Relaxed crystal structures

Sc3Co2ZnIn3 (P-6), relaxed in r2SCAN:
{"group": "P-6", "cell": {"a": 7.515, "c": 3.36}, "sites": [["Sc", "3j", 0.0338, 0.4097, 0], ["Co", "1a", 0, 0, 0], ["Co", "1d", "1/3", "2/3", 0.5], ["Zn", "1f", "2/3", "1/3", 0.5], ["In", "3k", 0.2752, 0.2654, 0.5]]}

CoPt2Zn (P4/mmm), relaxed in r2SCAN:
{"group": "P4/mmm", "cell": {"a": 3.959, "c": 3.545}, "sites": [["Co", "1a", 0, 0, 0], ["Zn", "1c", 0.5, 0.5, 0], ["Pt", "2e", 0, 0.5, 0.5]]}

MnCo2Zn (Fm-3m), relaxed in r2SCAN:
{"group": "Fm-3m", "cell": {"a": 5.726}, "sites": [["Mn", "4a", 0, 0, 0], ["Zn", "4b", 0.5, 0.5, 0.5], ["Co", "8c", 0.25, 0.25, 0.25]]}

LaCo4Zn (P-6m2), relaxed in r2SCAN:
{"group": "P-6m2", "cell": {"a": 5.113, "c": 3.955}, "sites": [["La", "1a", 0, 0, 0], ["Co", "1c", "1/3", "2/3", 0], ["Zn", "1e", "2/3", "1/3", 0], ["Co", "3k", 0.4963, 0.5037, 0.5]]}

CoZn (Fd-3m), relaxed in r2SCAN:
{"group": "Fd-3m", "origin": 1, "cell": {"a": 5.796}, "sites": [["Co", "8a", 0, 0, 0], ["Zn", "8b", 0.5, 0.5, 0.5]]}

Co3Zn2 (P41212), relaxed in r2SCAN:
{"group": "P4_12_12", "cell": {"a": 6.195, "c": 6.249}, "sites": [["Co", "8b", 0.3147, 0.0694, 0.9356], ["Co", "4a", 0.4587, 0.4587, 0], ["Zn", "8b", 0.3809, 0.2095, 0.3201]]}

CoRhPdZn (F-43m), relaxed in r2SCAN:
{"group": "F-43m", "cell": {"a": 5.994}, "sites": [["Co", "4a", 0, 0, 0], ["Zn", "4b", 0.5, 0.5, 0.5], ["Rh", "4c", 0.25, 0.25, 0.25], ["Pd", "4d", 0.75, 0.75, 0.75]]}

CoRh2Zn (P4/mmm), relaxed in r2SCAN:
{"group": "P4/mmm", "cell": {"a": 4.203, "c": 2.981}, "sites": [["Co", "1a", 0, 0, 0], ["Zn", "1c", 0.5, 0.5, 0], ["Rh", "2e", 0, 0.5, 0.5]]}
